Relaxed structures: P-6m2 WN(0001) on I-42d CuGaS2(110)

11 cells of WN(0001) on 2 of CuGaS2(110), with [41-50] along [1-10]; the film is strained by +3.8% and −1.9% in the plane and −0.6% along its normal. The learned potential PET-MAD placed the film on the substrate, for up to three pairs of terminations. DFT then relaxed up to 6 Å on each side of the interface, with the rest of the substrate held and the rest of the film rigid, and the same atoms of each slab alone.

The interface (24 Cu, 24 Ga, 44 N, 48 S and 44 W atoms), relaxed in r2SCAN+rVV10:
184
Lattice="4.3727 6.0972 0 -8.5019 6.0972 0 0 0 46.08" pbc="T T F"
S -3.189 2.337 6.637
S -5.254 8.434 6.637
S -7.486 5.406 6.961
S -1.048 5.406 6.961
Cu -1.369 3.237 7.49
Ga -5.573 6.471 7.482
Ga 0.864 6.471 7.482
Cu -3.434 9.334 7.49
Cu -6.149 8.968 8.658
Cu 0.289 8.968 8.658
S -4.242 5.25 8.836
S 2.195 5.25 8.836
Ga -2.126 6.092 8.834
Ga 4.312 6.092 8.834
S 0.088 2.283 8.869
S -1.976 8.38 8.869
S -3.174 2.287 10.703
Ga -1.013 3.061 10.713
S -7.455 5.346 10.72
S -1.018 5.346 10.72
Cu -5.294 6.093 10.698
Cu 1.143 6.093 10.698
S -5.239 8.384 10.703
Ga -3.078 9.158 10.713
Cu 0 0 12.589
S 0.029 2.285 12.59
Ga -4.251 3.049 12.589
Ga 2.186 3.049 12.589
S -4.22 5.337 12.587
S 2.218 5.337 12.587
Cu -2.065 6.097 12.589
S -2.035 8.382 12.59
S -3.187 2.288 14.466
Cu -1.032 3.049 14.464
S -1.003 5.334 14.463
Ga -5.283 6.097 14.464
Ga 1.154 6.097 14.464
S -5.252 8.385 14.466
Cu -3.097 9.146 14.464
S -3.067 11.431 14.463
Ga 0 0 16.34
S 0.031 2.288 16.338
Cu -4.251 3.049 16.34
Cu 2.186 3.049 16.34
S -4.221 5.334 16.342
S 2.216 5.334 16.342
Ga -2.065 6.097 16.34
S -2.033 8.385 16.338
Ga -1.032 3.049 18.216
S -7.438 5.337 18.218
S -1.001 5.337 18.218
Cu -5.283 6.097 18.216
Cu 1.154 6.097 18.216
S -5.254 8.382 18.214
S 1.183 8.382 18.214
Ga -3.097 9.146 18.216
Cu 0 0 20.092
S 0.029 2.285 20.094
Ga -4.251 3.049 20.092
Ga 2.186 3.049 20.092
S -4.22 5.337 20.09
S 2.218 5.337 20.09
Cu -2.065 6.097 20.092
S -2.035 8.382 20.094
S -3.187 2.288 21.969
Cu -1.032 3.049 21.968
S -1.003 5.334 21.966
Ga -5.283 6.097 21.968
Ga 1.154 6.097 21.968
S -5.252 8.385 21.969
Cu -3.097 9.146 21.968
S -3.067 11.431 21.966
Cu -4.312 3.14 23.732
S 0.082 2.256 23.826
Cu 2.178 3.129 23.78
S -2.017 8.354 23.809
S -4.242 5.396 23.889
S 2.177 5.389 23.907
Ga -2.049 6.075 23.861
Ga -4.135 12.159 23.856
S -3.159 2.486 25.55
Ga -0.968 3.022 25.69
Cu -5.352 6.218 25.703
Cu 1.096 6.32 25.699
S -5.294 8.48 25.655
Ga -3.076 9.006 25.738
S -3.034 11.344 25.679
S -0.963 5.319 25.752
S -1.751 8.218 27.503
Ga -3.978 3.246 27.573
Cu -2.109 5.109 27.71
Cu -3.925 11.392 27.704
Ga -5.482 9.285 27.775
S -0.212 2.483 27.922
S -5.137 6.164 28.022
S 1.595 6.585 27.982
W -1.005 0.895 29.515
W -4.014 4.78 29.622
W -1.71 6.546 29.744
W 1.357 2.608 29.765
W -1.23 3.674 29.762
W -6.723 5.915 29.796
W -4.434 7.592 29.801
W 0.744 8.028 29.817
W -2.015 9.175 29.752
W -4.677 10.374 29.836
W 1.035 5.36 29.869
N -2.353 4.955 31.127
N -1.98 2.14 31.208
N 0.331 3.825 31.24
N -0.063 6.607 31.248
N -2.746 7.766 31.222
N -0.338 9.384 31.158
N -3.047 10.49 31.221
N 0.722 1.076 31.273
N 2.71 5.503 31.301
N -5.071 6.055 31.252
N -5.465 8.842 31.258
W -0.951 0.897 32.579
W 1.396 2.543 32.634
W -1.377 3.682 32.612
W -4.013 4.766 32.563
W 1.045 5.329 32.645
W -6.759 5.894 32.624
W -1.732 6.432 32.578
W -4.421 7.554 32.627
W 0.666 8.114 32.618
W -2 9.224 32.623
W -4.772 10.321 32.639
N -2.014 2.176 34.046
N 0.337 3.837 34.041
N -2.374 4.96 34.032
N 2.712 5.511 34.048
N -2.713 7.723 34.029
N -0.348 9.397 34.025
N -3.068 10.495 34.04
N 0.703 1.073 34.063
N -5.078 6.062 34.054
N -0.009 6.617 34.059
N -5.433 8.83 34.053
W -0.96 0.898 35.46
W 1.403 2.561 35.46
W -1.313 3.67 35.46
W -4.029 4.778 35.46
W 1.05 5.332 35.46
W -6.746 5.887 35.46
W -1.666 6.441 35.46
W -4.383 7.55 35.46
W 0.697 8.104 35.46
W -2.02 9.213 35.46
W -4.736 10.321 35.46
N 0.697 1.069 36.809
N -2.02 2.178 36.809
N 0.343 3.841 36.809
N -2.373 4.95 36.809
N 2.706 5.504 36.809
N -5.089 6.058 36.809
N -0.01 6.612 36.809
N -2.726 7.721 36.809
N -5.442 8.83 36.809
N -0.363 9.384 36.809
N -3.079 10.492 36.809
W -1.077 0.863 38.36
W 1.286 2.526 38.36
W -1.431 3.635 38.36
W -4.147 4.743 38.36
W 0.932 5.298 38.36
W -6.863 5.852 38.36
W -1.784 6.406 38.36
W -4.5 7.515 38.36
W 0.579 8.069 38.36
W -2.137 9.178 38.36
W -4.853 10.286 38.36
N 0.566 1.024 39.469
N -2.151 2.132 39.469
N 0.212 3.795 39.469
N -2.504 4.904 39.469
N 2.575 5.458 39.469
N -5.22 6.012 39.469
N -0.141 6.567 39.469
N -2.857 7.675 39.469
N -5.573 8.784 39.469
N -0.494 9.338 39.469
N -3.21 10.447 39.469

The strained slab of P-6m2 WN(0001) alone (44 N and 44 W atoms), relaxed in r2SCAN+rVV10:
88
Lattice="4.3727 6.0972 0 -8.5019 6.0972 0 0 0 23.04" pbc="T T F"
W -0.908 0.931 6.683
W 1.455 2.594 6.683
W -1.262 3.702 6.683
W -3.978 4.811 6.683
W 1.102 5.365 6.683
W -6.694 5.92 6.683
W -1.615 6.474 6.683
W -4.331 7.582 6.683
W 0.748 8.137 6.683
W -1.968 9.245 6.683
W -4.684 10.354 6.683
N 0.711 1.084 8.088
N -2.005 2.193 8.088
N 0.358 3.856 8.088
N -2.358 4.964 8.088
N 2.721 5.518 8.088
N -5.075 6.073 8.088
N 0.005 6.627 8.088
N -2.712 7.736 8.088
N -5.428 8.844 8.088
N -0.349 9.399 8.088
N -3.065 10.507 8.088
W -0.953 0.924 9.476
W 1.41 2.587 9.476
W -1.306 3.696 9.476
W -4.022 4.804 9.476
W 1.057 5.359 9.476
W -6.739 5.913 9.476
W -1.659 6.467 9.476
W -4.376 7.576 9.476
W 0.703 8.13 9.476
W -2.013 9.239 9.476
W -4.729 10.347 9.476
N 0.752 1.097 10.925
N -1.965 2.205 10.925
N 0.398 3.868 10.925
N -2.318 4.977 10.925
N 2.761 5.531 10.925
N -5.034 6.085 10.925
N 0.045 6.64 10.925
N -2.671 7.748 10.925
N -5.388 8.857 10.925
N -0.308 9.411 10.925
N -3.024 10.52 10.925
W -0.908 0.918 12.337
W 1.455 2.581 12.337
W -1.261 3.69 12.337
W -3.977 4.799 12.337
W 1.102 5.353 12.337
W -6.694 5.907 12.337
W -1.614 6.462 12.337
W -4.331 7.57 12.337
W 0.749 8.124 12.337
W -1.968 9.233 12.337
W -4.684 10.341 12.337
N 0.749 1.09 13.686
N -1.968 2.199 13.686
N 0.395 3.861 13.686
N -2.321 4.97 13.686
N 2.758 5.524 13.686
N -5.037 6.079 13.686
N 0.042 6.633 13.686
N -2.674 7.742 13.686
N -5.39 8.85 13.686
N -0.311 9.404 13.686
N -3.027 10.513 13.686
W -1.025 0.884 15.238
W 1.338 2.546 15.238
W -1.379 3.655 15.238
W -4.095 4.764 15.238
W 0.985 5.318 15.238
W -6.811 5.872 15.238
W -1.732 6.426 15.238
W -4.448 7.535 15.238
W 0.631 8.089 15.238
W -2.085 9.198 15.238
W -4.801 10.307 15.238
N 0.618 1.044 16.346
N -2.099 2.153 16.346
N 0.264 3.815 16.346
N -2.452 4.924 16.346
N 2.627 5.478 16.346
N -5.168 6.033 16.346
N -0.089 6.587 16.346
N -2.805 7.695 16.346
N -5.521 8.804 16.346
N -0.442 9.358 16.346
N -3.158 10.467 16.346
